Relaxed structures: P-62m Pd2Si(10-10) on C2/m In2Si2O7(010)

4 cells of Pd2Si(10-10) on 3 of In2Si2O7(010), with [1-21-3] along [101]; the film is strained by +2.9% and −1.7% in the plane and −0.7% along its normal. The learned potential PET-MAD placed the film on the substrate, for up to three pairs of terminations. DFT then relaxed up to 6 Å on each side of the interface, with the rest of the substrate held and the rest of the film rigid, and the same atoms of each slab alone.

The interface (30 In, 105 O, 72 Pd and 66 Si atoms), relaxed in r2SCAN+rVV10:
273
Lattice="3.2356 6.4791 0 -10.8768 6.4791 0 0 0 50.4" pbc="T T F"
O 0.711 1.803 6.683
O -6.887 4.679 6.681
O -2.183 4.679 6.681
O -5.461 8.283 6.683
O -0.757 8.283 6.683
O -8.356 11.158 6.681
In -5.441 3.241 6.792
In -0.737 3.241 6.792
In -6.909 9.721 6.792
O -8.525 6.48 7.785
O -3.821 6.48 7.785
O 0.883 6.48 7.785
Si -7.731 5.078 8.032
Si -3.026 5.078 8.032
Si 1.678 5.078 8.032
Si -9.32 7.881 8.032
Si -4.616 7.881 8.032
Si 0.088 7.881 8.032
O -1.916 2.439 8.307
O -4.26 4.042 8.307
O 0.444 4.042 8.307
O -8.089 8.919 8.307
O -3.385 8.919 8.307
O -5.728 10.521 8.307
O 0.632 1.422 9.386
O -6.808 5.057 9.387
O -2.104 5.057 9.387
O -5.54 7.901 9.386
O -0.836 7.901 9.386
O -8.276 11.536 9.387
In -5.44 3.241 9.883
In -0.736 3.241 9.883
In -6.909 9.72 9.883
In -0.001 0.001 10.798
In -6.173 6.48 10.798
In -1.469 6.48 10.798
O -1.404 1.713 11.152
O -4.771 4.766 11.154
O -0.067 4.766 11.154
O -7.577 8.192 11.152
O -2.873 8.192 11.152
O -6.239 11.245 11.154
Si -2.341 1.811 12.481
O -3.086 3.24 12.481
O 1.618 3.24 12.481
Si -3.831 4.668 12.481
Si 0.873 4.668 12.481
O -7.341 5.767 12.481
O -2.637 5.768 12.481
O 2.067 5.768 12.481
O -9.708 7.191 12.481
O -5.004 7.191 12.481
O -0.3 7.191 12.481
Si -8.514 8.29 12.481
Si -3.81 8.29 12.481
O -4.555 9.719 12.481
Si -5.3 11.147 12.481
O -1.419 1.716 13.827
O -4.754 4.764 13.827
O -0.05 4.764 13.827
O -7.592 8.195 13.827
O -2.888 8.195 13.827
O -6.222 11.243 13.827
In 0 0 14.141
In -6.173 6.479 14.141
In -1.468 6.479 14.141
In -5.438 3.24 15.131
In -0.734 3.24 15.131
In -6.907 9.719 15.131
O 0.685 1.524 15.445
O -6.857 4.955 15.445
O -2.153 4.955 15.445
O -5.488 8.003 15.445
O -0.784 8.003 15.445
O -8.326 11.434 15.445
O -1.903 2.528 16.791
O -4.27 3.951 16.791
O 0.434 3.951 16.791
Si -7.78 5.051 16.791
Si -3.076 5.051 16.791
Si 1.629 5.051 16.791
O -8.525 6.479 16.791
O -3.821 6.479 16.791
O 0.884 6.479 16.791
Si -9.27 7.908 16.791
Si -4.566 7.908 16.791
Si 0.138 7.908 16.791
O -8.075 9.007 16.791
O -3.371 9.007 16.791
O -5.738 10.43 16.791
O 0.685 1.524 18.138
O -6.857 4.955 18.138
O -2.153 4.955 18.138
O -5.488 8.003 18.138
O -0.784 8.003 18.138
O -8.326 11.434 18.138
In -5.438 3.24 18.451
In -0.734 3.24 18.451
In -6.907 9.719 18.451
In 0 0 19.442
In -6.173 6.479 19.442
In -1.468 6.479 19.442
O -1.419 1.716 19.756
O -4.754 4.764 19.756
O -0.05 4.764 19.756
O -7.592 8.195 19.756
O -2.888 8.195 19.756
O -6.222 11.243 19.756
Si -2.341 1.811 21.102
O -3.086 3.24 21.102
O 1.618 3.24 21.102
Si -3.831 4.668 21.102
Si 0.873 4.668 21.102
O -7.341 5.767 21.102
O -2.637 5.768 21.102
O 2.067 5.768 21.102
O -9.708 7.191 21.102
O -5.004 7.191 21.102
O -0.3 7.191 21.102
Si -8.514 8.29 21.102
Si -3.81 8.29 21.102
O -4.555 9.719 21.102
Si -5.3 11.147 21.102
O -1.389 1.706 22.433
O -0.073 4.743 22.427
O -4.76 4.771 22.435
O -7.603 8.195 22.451
O -2.926 8.17 22.455
O -6.202 11.26 22.45
In -10.851 6.487 22.78
In -6.177 6.489 22.775
In -1.473 6.463 22.755
In -0.758 3.22 23.72
In -6.893 9.735 23.74
In -2.245 9.718 23.725
O -8.337 11.355 23.943
O -6.817 4.877 24.026
O -2.233 4.89 23.976
O -0.851 8.113 23.961
O -5.556 8.076 24.11
O 0.618 1.45 24.294
O 0.739 6.431 24.744
O -8.185 6.633 25.101
Si 1.528 5.102 25.197
O -3.986 6.427 25.193
Si 0.142 7.845 25.207
Si -3.164 5.051 25.315
O -1.886 2.418 25.39
O -4.296 3.886 25.434
O 0.375 3.961 25.35
Si -7.701 5.123 25.379
Si -4.586 7.897 25.406
O -3.37 8.957 25.443
O -8.09 9.165 25.439
O -5.794 10.653 25.404
Si -9.098 7.899 25.452
O -2.2 5.061 26.592
O 2.304 5.354 26.586
O -0.695 7.662 26.596
O -6.881 5.012 26.761
O -5.434 8.007 26.808
In -0.886 3.443 26.97
O -9.628 7.719 27.019
In -7.125 10.347 27.002
In -5.541 3.369 27.104
Si -0.722 7.329 28.217
Si -5.39 8.088 28.485
Pd -5.694 5.729 28.649
Pd 1.228 5.705 28.556
Si -9.284 8.004 28.624
Pd -2.023 5.362 28.737
Pd -2.965 7.987 28.924
Si -1.711 1.53 29.081
Pd -3.741 3.104 29.23
Pd 0.016 3.225 29.335
Pd -7.366 9.309 29.271
Pd -4.535 10.312 29.257
Pd -7.899 6.596 30.154
Pd 0.079 0.289 30.312
Pd -3.972 6.106 30.647
Pd -0.39 6.589 30.609
Si 1.546 4.781 30.75
Si -6.205 11.215 30.707
Si -6.05 4.801 30.796
Si -2.061 4.705 30.943
Pd -1.92 2.358 31.282
Pd -5.649 8.762 31.263
Pd -9.217 8.886 31.285
Pd -2.304 8.96 31.299
Pd 1.498 6.253 32.648
Si -7.462 7.966 32.638
Si -0.091 1.515 32.702
Pd -0.233 4.082 32.725
Pd -9.173 6.265 32.666
Pd -5.74 6.28 32.689
Pd -2.118 6.305 32.732
Si -3.948 7.905 32.694
Si -0.437 7.998 32.692
Pd -7.524 10.511 32.727
Pd -3.746 4.074 32.848
Pd -4.059 10.534 32.875
Pd -1.924 2.33 34.169
Pd -9.272 8.809 34.169
Pd -5.744 8.809 34.169
Pd -2.216 8.809 34.169
Si -5.56 4.706 34.547
Si -2.031 4.706 34.547
Si 1.497 4.706 34.547
Si -5.852 11.185 34.547
Pd -0.065 0.199 34.887
Pd -7.413 6.678 34.887
Pd -3.885 6.678 34.887
Pd -0.357 6.678 34.887
Pd -3.739 3.439 36.07
Pd -0.211 3.439 36.07
Pd -7.559 9.918 36.07
Pd -4.031 9.918 36.07
Si -1.885 1.466 36.41
Si -9.233 7.946 36.41
Si -5.705 7.946 36.41
Si -2.177 7.946 36.41
Pd -9.126 5.57 36.788
Pd -5.598 5.57 36.788
Pd -2.07 5.57 36.788
Pd 1.458 5.57 36.788
Pd -0.095 0.784 38.26
Pd -1.965 3.003 38.26
Si -7.329 4.717 38.26
Si -3.801 4.717 38.26
Si -0.272 4.717 38.26
Pd -7.443 7.264 38.26
Pd -3.915 7.264 38.26
Pd -0.387 7.264 38.26
Pd -9.314 9.482 38.26
Pd -5.786 9.482 38.26
Pd -2.258 9.482 38.26
Si -7.621 11.196 38.26
Pd -9.126 5.555 39.739
Pd -5.597 5.555 39.739
Pd -2.069 5.555 39.739
Pd 1.459 5.555 39.739
Si -1.868 1.474 40.088
Si -9.217 7.953 40.088
Si -5.689 7.953 40.088
Si -2.161 7.953 40.088
Pd -3.731 3.392 40.405
Pd -0.202 3.392 40.405
Pd -7.551 9.871 40.405
Pd -4.023 9.871 40.405
Pd -0.074 0.284 41.563
Pd -7.423 6.764 41.563
Pd -3.894 6.764 41.563
Pd -0.366 6.764 41.563
Si -5.536 4.809 41.999
Si -2.008 4.809 41.999
Si 1.52 4.809 41.999
Si -5.829 11.289 41.999
Pd -1.93 2.39 42.333
Pd -9.279 8.869 42.333
Pd -5.75 8.869 42.333
Pd -2.222 8.869 42.333
Pd -3.759 4.166 43.484
Pd -0.23 4.166 43.484
Pd -7.579 10.646 43.484
Pd -4.051 10.646 43.484
Si -0.126 1.6 43.743
Si -7.475 8.079 43.743
Si -3.946 8.079 43.743
Si -0.418 8.079 43.743
Pd -9.193 6.452 43.8
Pd -5.664 6.452 43.8
Pd -2.136 6.452 43.8
Pd 1.392 6.452 43.8

The strained slab of P-62m Pd2Si(10-10) alone (72 Pd and 36 Si atoms), relaxed in r2SCAN+rVV10:
108
Lattice="3.2356 6.4791 0 -10.8768 6.4791 0 0 0 28.8" pbc="T T F"
Pd -5.329 5.435 6.829
Pd 1.726 5.435 6.83
Pd -2.356 5.483 6.824
Pd -6.178 11.961 6.824
Si -1.682 1.311 7.217
Si -5.499 7.791 7.218
Si -9.38 7.852 7.2
Si -2.327 7.853 7.2
Pd -3.603 2.827 7.289
Pd -7.421 9.305 7.289
Pd -0.203 3.314 7.417
Pd -4.026 9.8 7.419
Pd -7.408 6.636 8.553
Pd -0.352 6.638 8.554
Pd -0.06 0.151 8.808
Pd -3.88 6.628 8.809
Si -1.996 4.69 8.939
Si -5.817 11.169 8.939
Si -5.728 4.722 8.97
Si 1.326 4.721 8.971
Pd -1.891 2.341 9.421
Pd -5.711 8.819 9.421
Pd -9.263 8.851 9.389
Pd -2.208 8.851 9.389
Pd -3.746 4.067 10.846
Pd -9.08 6.23 10.836
Pd -2.024 6.229 10.837
Si -7.463 7.99 10.829
Si -0.407 7.99 10.828
Pd -7.566 10.546 10.847
Si -0.096 1.449 10.885
Pd -0.207 4.014 10.928
Pd -5.684 6.248 10.855
Pd 1.372 6.248 10.855
Si -3.916 7.928 10.886
Pd -4.028 10.494 10.929
Pd -1.906 2.331 12.322
Pd -9.255 8.81 12.322
Pd -5.727 8.81 12.322
Pd -2.199 8.81 12.322
Si -5.542 4.707 12.699
Si -2.014 4.707 12.699
Si 1.514 4.707 12.699
Si -5.835 11.186 12.699
Pd -0.047 0.2 13.04
Pd -7.396 6.679 13.04
Pd -3.868 6.679 13.04
Pd -0.34 6.679 13.04
Pd -3.722 3.439 14.222
Pd -0.193 3.439 14.222
Pd -7.542 9.918 14.222
Pd -4.014 9.918 14.222
Si -1.867 1.467 14.563
Si -9.216 7.946 14.563
Si -5.688 7.946 14.563
Si -2.16 7.946 14.563
Pd -9.109 5.57 14.94
Pd -5.581 5.57 14.94
Pd -2.053 5.57 14.94
Pd 1.475 5.57 14.94
Pd -0.077 0.785 16.412
Pd -1.948 3.004 16.412
Si -7.311 4.718 16.412
Si -3.783 4.718 16.412
Si -0.255 4.718 16.412
Pd -7.426 7.264 16.412
Pd -3.898 7.264 16.412
Pd -0.37 7.265 16.412
Pd -9.296 9.483 16.412
Pd -5.768 9.483 16.412
Pd -2.24 9.483 16.412
Si -7.604 11.197 16.412
Pd -9.108 5.556 17.891
Pd -5.58 5.556 17.891
Pd -2.052 5.556 17.891
Pd 1.476 5.556 17.891
Si -1.851 1.475 18.241
Si -9.2 7.954 18.241
Si -5.672 7.954 18.241
Si -2.144 7.954 18.241
Pd -3.713 3.393 18.557
Pd -0.185 3.393 18.557
Pd -7.534 9.872 18.557
Pd -4.006 9.872 18.557
Pd -0.056 0.285 19.716
Pd -7.405 6.765 19.716
Pd -3.877 6.764 19.716
Pd -0.349 6.764 19.716
Si -5.519 4.81 20.151
Si -1.991 4.81 20.151
Si 1.537 4.81 20.151
Si -5.812 11.29 20.151
Pd -1.912 2.391 20.486
Pd -9.261 8.87 20.486
Pd -5.733 8.87 20.486
Pd -2.205 8.87 20.486
Pd -3.741 4.167 21.637
Pd -0.213 4.167 21.637
Pd -7.562 10.646 21.637
Pd -4.034 10.646 21.637
Si -0.108 1.601 21.895
Si -7.457 8.08 21.895
Si -3.929 8.08 21.895
Si -0.401 8.08 21.895
Pd -9.175 6.453 21.953
Pd -5.647 6.453 21.953
Pd -2.119 6.453 21.953
Pd 1.409 6.453 21.953

The interface (30 In, 105 O, 72 Pd and 66 Si atoms), relaxed in r2SCAN+rVV10:
273
Lattice="3.2356 6.4791 0 -10.8768 6.4791 0 0 0 50.4" pbc="T T F"
O 0.711 1.803 6.64
O -6.887 4.679 6.638
O -2.183 4.679 6.638
O -5.461 8.283 6.64
O -0.757 8.283 6.64
O -8.356 11.158 6.638
In -5.441 3.241 6.749
In -0.737 3.241 6.749
In -6.909 9.721 6.749
O -8.525 6.48 7.742
O -3.821 6.48 7.742
O 0.883 6.48 7.742
Si -7.731 5.078 7.989
Si -3.026 5.078 7.989
Si 1.678 5.078 7.989
Si -9.32 7.881 7.989
Si -4.616 7.881 7.989
Si 0.088 7.881 7.989
O -1.916 2.439 8.264
O -4.26 4.042 8.264
O 0.444 4.042 8.264
O -8.089 8.919 8.264
O -3.385 8.919 8.264
O -5.728 10.521 8.264
O 0.632 1.422 9.343
O -6.808 5.057 9.345
O -2.104 5.057 9.345
O -5.54 7.901 9.343
O -0.836 7.901 9.343
O -8.276 11.536 9.345
In -5.44 3.241 9.84
In -0.736 3.241 9.84
In -6.909 9.72 9.84
In -0.001 0.001 10.755
In -6.173 6.48 10.755
In -1.469 6.48 10.755
O -1.404 1.713 11.109
O -4.771 4.766 11.111
O -0.067 4.766 11.111
O -7.577 8.192 11.109
O -2.873 8.192 11.109
O -6.239 11.245 11.111
Si -2.341 1.811 12.438
O -3.086 3.24 12.438
O 1.618 3.24 12.438
Si -3.831 4.668 12.438
Si 0.873 4.668 12.438
O -7.341 5.767 12.438
O -2.637 5.768 12.438
O 2.067 5.768 12.438
O -9.708 7.191 12.438
O -5.004 7.191 12.438
O -0.3 7.191 12.438
Si -8.514 8.29 12.438
Si -3.81 8.29 12.438
O -4.555 9.719 12.438
Si -5.3 11.147 12.438
O -1.419 1.716 13.784
O -4.754 4.764 13.784
O -0.05 4.764 13.784
O -7.592 8.195 13.784
O -2.888 8.195 13.784
O -6.222 11.243 13.784
In 0 0 14.098
In -6.173 6.479 14.098
In -1.468 6.479 14.098
In -5.438 3.24 15.088
In -0.734 3.24 15.088
In -6.907 9.719 15.088
O 0.685 1.524 15.402
O -6.857 4.955 15.402
O -2.153 4.955 15.402
O -5.488 8.003 15.402
O -0.784 8.003 15.402
O -8.326 11.434 15.402
O -1.903 2.528 16.748
O -4.27 3.951 16.748
O 0.434 3.951 16.748
Si -7.78 5.051 16.748
Si -3.076 5.051 16.748
Si 1.629 5.051 16.748
O -8.525 6.479 16.748
O -3.821 6.479 16.748
O 0.884 6.479 16.748
Si -9.27 7.908 16.748
Si -4.566 7.908 16.748
Si 0.138 7.908 16.748
O -8.075 9.007 16.748
O -3.371 9.007 16.748
O -5.738 10.43 16.748
O 0.685 1.524 18.095
O -6.857 4.955 18.095
O -2.153 4.955 18.095
O -5.488 8.003 18.095
O -0.784 8.003 18.095
O -8.326 11.434 18.095
In -5.438 3.24 18.409
In -0.734 3.24 18.409
In -6.907 9.719 18.409
In 0 0 19.399
In -6.173 6.479 19.399
In -1.468 6.479 19.399
O -1.419 1.716 19.713
O -4.754 4.764 19.713
O -0.05 4.764 19.713
O -7.592 8.195 19.713
O -2.888 8.195 19.713
O -6.222 11.243 19.713
Si -2.341 1.811 21.059
O -3.086 3.24 21.059
O 1.618 3.24 21.059
Si -3.831 4.668 21.059
Si 0.873 4.668 21.059
O -7.341 5.767 21.059
O -2.637 5.768 21.059
O 2.067 5.768 21.059
O -9.708 7.191 21.059
O -5.004 7.191 21.059
O -0.3 7.191 21.059
Si -8.514 8.29 21.059
Si -3.81 8.29 21.059
O -4.555 9.719 21.059
Si -5.3 11.147 21.059
O -1.419 1.708 22.397
O -4.738 4.783 22.402
O -0.034 4.771 22.408
O -7.589 8.203 22.399
O -2.885 8.19 22.394
O -6.226 11.246 22.402
In -6.179 6.49 22.719
In -1.47 6.476 22.731
In 3.233 6.473 22.733
In -0.72 3.227 23.689
In -5.408 3.251 23.664
In -6.888 9.726 23.714
O 0.713 1.602 23.924
O -5.488 8.091 23.947
O -0.751 8.09 23.929
O -6.804 4.909 24.02
O -2.031 4.909 24.102
O -8.179 11.414 24.176
O -3.801 6.446 24.845
O 0.932 6.491 24.935
O -8.539 6.453 25.014
Si -4.477 7.858 25.206
Si 0.19 7.88 25.247
Si -7.785 5.074 25.31
Si -3.116 5.072 25.306
Si 1.577 5.087 25.348
Si -9.268 7.862 25.277
O -3.28 8.949 25.312
O -1.873 2.52 25.397
O -4.268 3.945 25.384
O 0.41 3.972 25.366
O -8.05 8.96 25.381
O -5.692 10.41 25.438
O -0.7 7.749 26.586
O -10.184 7.827 26.587
O -5.25 7.763 26.608
O -6.891 5.195 26.675
O -2.453 5.197 26.81
O 2.122 5.13 26.908
In -0.557 3.016 27.024
In -6.71 9.288 26.983
In -2.013 9.345 26.977
Si -6.441 5.485 28.245
Si 1.56 5.501 28.453
Si -2.517 5.559 28.456
Pd -4.511 6.879 28.541
Pd -0.429 6.789 28.576
Pd -0.162 0.785 28.737
Pd -7.797 7.442 28.773
Si -9.26 5.601 29.146
Pd -2.092 3.246 29.212
Pd 1.17 3.264 29.266
Pd -2.734 9.902 29.33
Pd -5.961 9.746 29.387
Si -3.949 2.391 30.503
Pd -2.441 7.244 30.491
Pd -3.966 4.95 30.558
Pd -7.948 11.45 30.585
Pd 1.152 7.22 30.707
Si -7.813 8.92 30.723
Si -0.465 2.45 30.809
Pd -5.961 7.18 30.822
Si -4.249 8.828 30.783
Pd -0.592 5.043 30.868
Pd -7.619 4.982 30.98
Pd -9.514 7.217 30.958
Pd -2.424 9.71 32.147
Pd -2.356 3.27 32.171
Pd 1.297 3.33 32.182
Pd -6.094 9.729 32.199
Si -2.43 5.675 32.463
Si 1.157 5.69 32.548
Si -9.374 5.6 32.645
Si -5.735 5.591 32.561
Pd -0.705 7.485 32.801
Pd -4.14 7.602 32.904
Pd -0.449 1.267 33.011
Pd -7.758 7.722 33.026
Pd -4.062 4.363 34.083
Pd -0.534 4.363 34.083
Pd -7.883 10.842 34.083
Pd -4.355 10.842 34.083
Si -2.208 2.391 34.424
Si -9.557 8.87 34.424
Si -6.029 8.87 34.424
Si -2.5 8.87 34.424
Pd -9.45 6.494 34.801
Pd -5.922 6.494 34.801
Pd -2.393 6.494 34.801
Pd 1.135 6.494 34.801
Pd -0.418 1.709 36.273
Pd -5.816 3.928 36.273
Pd -2.288 3.928 36.273
Pd 1.24 3.928 36.273
Si -7.652 5.642 36.273
Si -4.124 5.642 36.273
Si -0.596 5.642 36.273
Pd -7.767 8.188 36.273
Pd -4.238 8.188 36.273
Pd -0.71 8.188 36.273
Pd -6.109 10.407 36.273
Si -7.944 12.121 36.273
Pd -9.449 6.494 37.744
Pd -5.921 6.494 37.744
Pd -2.393 6.494 37.744
Pd 1.135 6.494 37.744
Si -2.208 2.391 38.122
Si -9.557 8.87 38.122
Si -6.029 8.87 38.122
Si -2.501 8.87 38.122
Pd -4.062 4.363 38.462
Pd -0.534 4.363 38.462
Pd -7.883 10.842 38.462
Pd -4.355 10.842 38.462
Pd -0.392 1.178 39.568
Pd -7.741 7.657 39.568
Pd -4.213 7.657 39.568
Pd -0.685 7.657 39.568
Si -9.369 5.598 39.943
Si -5.841 5.598 39.943
Si -2.312 5.598 39.943
Si 1.216 5.598 39.943
Pd -2.246 3.249 40.362
Pd 1.282 3.249 40.362
Pd -6.067 9.728 40.362
Pd -2.539 9.728 40.362
Pd -9.486 7.183 41.693
Pd -5.958 7.183 41.693
Pd -2.43 7.183 41.693
Pd 1.098 7.183 41.693
Pd -7.604 4.889 41.848
Pd -4.076 4.889 41.848
Pd -0.548 4.889 41.848
Pd -7.897 11.368 41.848
Si -3.967 2.382 41.888
Si -0.439 2.382 41.888
Si -7.788 8.861 41.888
Si -4.26 8.861 41.888
Pd -2.238 3.167 43.335
Pd 1.29 3.167 43.335
Pd -6.059 9.646 43.335
Pd -2.531 9.646 43.335
Si -5.901 5.566 43.546
Si -2.373 5.566 43.546
Si 1.155 5.566 43.546
Si -6.194 12.045 43.546
Pd -0.35 0.679 43.801
Pd -7.699 7.158 43.801
Pd -4.17 7.158 43.801
Pd -0.642 7.158 43.801

The strained slab of P-62m Pd2Si(10-10) alone (72 Pd and 36 Si atoms), relaxed in r2SCAN+rVV10:
108
Lattice="3.2356 6.4791 0 -10.8768 6.4791 0 0 0 28.8" pbc="T T F"
Pd -0.313 0.653 6.86
Pd -7.661 7.131 6.86
Pd -4.132 7.132 6.86
Pd -0.605 7.132 6.86
Si -5.858 5.532 7.11
Si -2.332 5.532 7.111
Si 1.197 5.532 7.111
Si -6.153 12.011 7.111
Pd -2.21 3.15 7.337
Pd 1.321 3.15 7.337
Pd -6.031 9.629 7.337
Pd -2.499 9.629 7.337
Si -3.934 2.35 8.765
Si -0.406 2.349 8.762
Pd -7.567 4.881 8.804
Pd -4.039 4.882 8.81
Pd -0.511 4.881 8.806
Si -7.754 8.828 8.764
Si -4.226 8.828 8.762
Pd -7.86 11.361 8.809
Pd -9.45 7.14 8.972
Pd -5.922 7.14 8.972
Pd -2.393 7.14 8.973
Pd 1.134 7.14 8.973
Pd -2.215 3.252 10.284
Pd 1.312 3.252 10.284
Pd -6.035 9.731 10.284
Pd -2.51 9.731 10.284
Si -9.334 5.593 10.742
Si -5.806 5.593 10.741
Si -2.278 5.593 10.742
Si 1.251 5.593 10.742
Pd -0.374 1.216 11.101
Pd -7.723 7.697 11.101
Pd -4.195 7.695 11.101
Pd -0.668 7.699 11.102
Pd -4.032 4.356 12.21
Pd -0.503 4.356 12.21
Pd -7.852 10.835 12.21
Pd -4.324 10.835 12.21
Si -2.178 2.383 12.55
Si -9.526 8.863 12.55
Si -5.998 8.863 12.55
Si -2.47 8.863 12.55
Pd -9.419 6.486 12.928
Pd -5.891 6.487 12.928
Pd -2.363 6.487 12.928
Pd 1.165 6.487 12.928
Pd -0.387 1.702 14.399
Pd -5.786 3.92 14.399
Pd -2.258 3.92 14.399
Pd 1.27 3.92 14.399
Si -7.621 5.634 14.399
Si -4.093 5.634 14.399
Si -0.565 5.634 14.399
Pd -7.736 8.181 14.399
Pd -4.208 8.181 14.399
Pd -0.68 8.181 14.399
Pd -6.078 10.399 14.399
Si -7.914 12.113 14.399
Pd -9.419 6.487 15.871
Pd -5.891 6.487 15.871
Pd -2.363 6.487 15.871
Pd 1.165 6.487 15.871
Si -2.178 2.383 16.249
Si -9.527 8.862 16.249
Si -5.999 8.862 16.249
Si -2.47 8.862 16.249
Pd -4.032 4.356 16.589
Pd -0.504 4.356 16.589
Pd -7.852 10.835 16.589
Pd -4.324 10.835 16.589
Pd -0.361 1.17 17.695
Pd -7.71 7.649 17.695
Pd -4.182 7.649 17.695
Pd -0.654 7.649 17.695
Si -9.338 5.59 18.07
Si -5.81 5.59 18.07
Si -2.282 5.59 18.07
Si 1.246 5.59 18.07
Pd -2.216 3.241 18.488
Pd 1.312 3.241 18.488
Pd -6.037 9.72 18.488
Pd -2.508 9.72 18.488
Pd -9.456 7.175 19.82
Pd -5.928 7.175 19.82
Pd -2.4 7.175 19.82
Pd 1.129 7.175 19.82
Si -3.937 2.374 20.015
Si -0.408 2.374 20.015
Pd -7.574 4.882 19.975
Pd -4.046 4.882 19.975
Pd -0.517 4.882 19.975
Si -7.757 8.854 20.015
Si -4.229 8.854 20.015
Pd -7.866 11.361 19.975
Pd -2.208 3.159 21.462
Pd 1.32 3.159 21.462
Pd -6.029 9.638 21.462
Pd -2.5 9.638 21.462
Si -5.87 5.558 21.672
Si -2.342 5.558 21.672
Si 1.186 5.558 21.672
Si -6.163 12.037 21.672
Pd -0.319 0.672 21.928
Pd -7.668 7.151 21.928
Pd -4.14 7.151 21.928
Pd -0.612 7.151 21.928
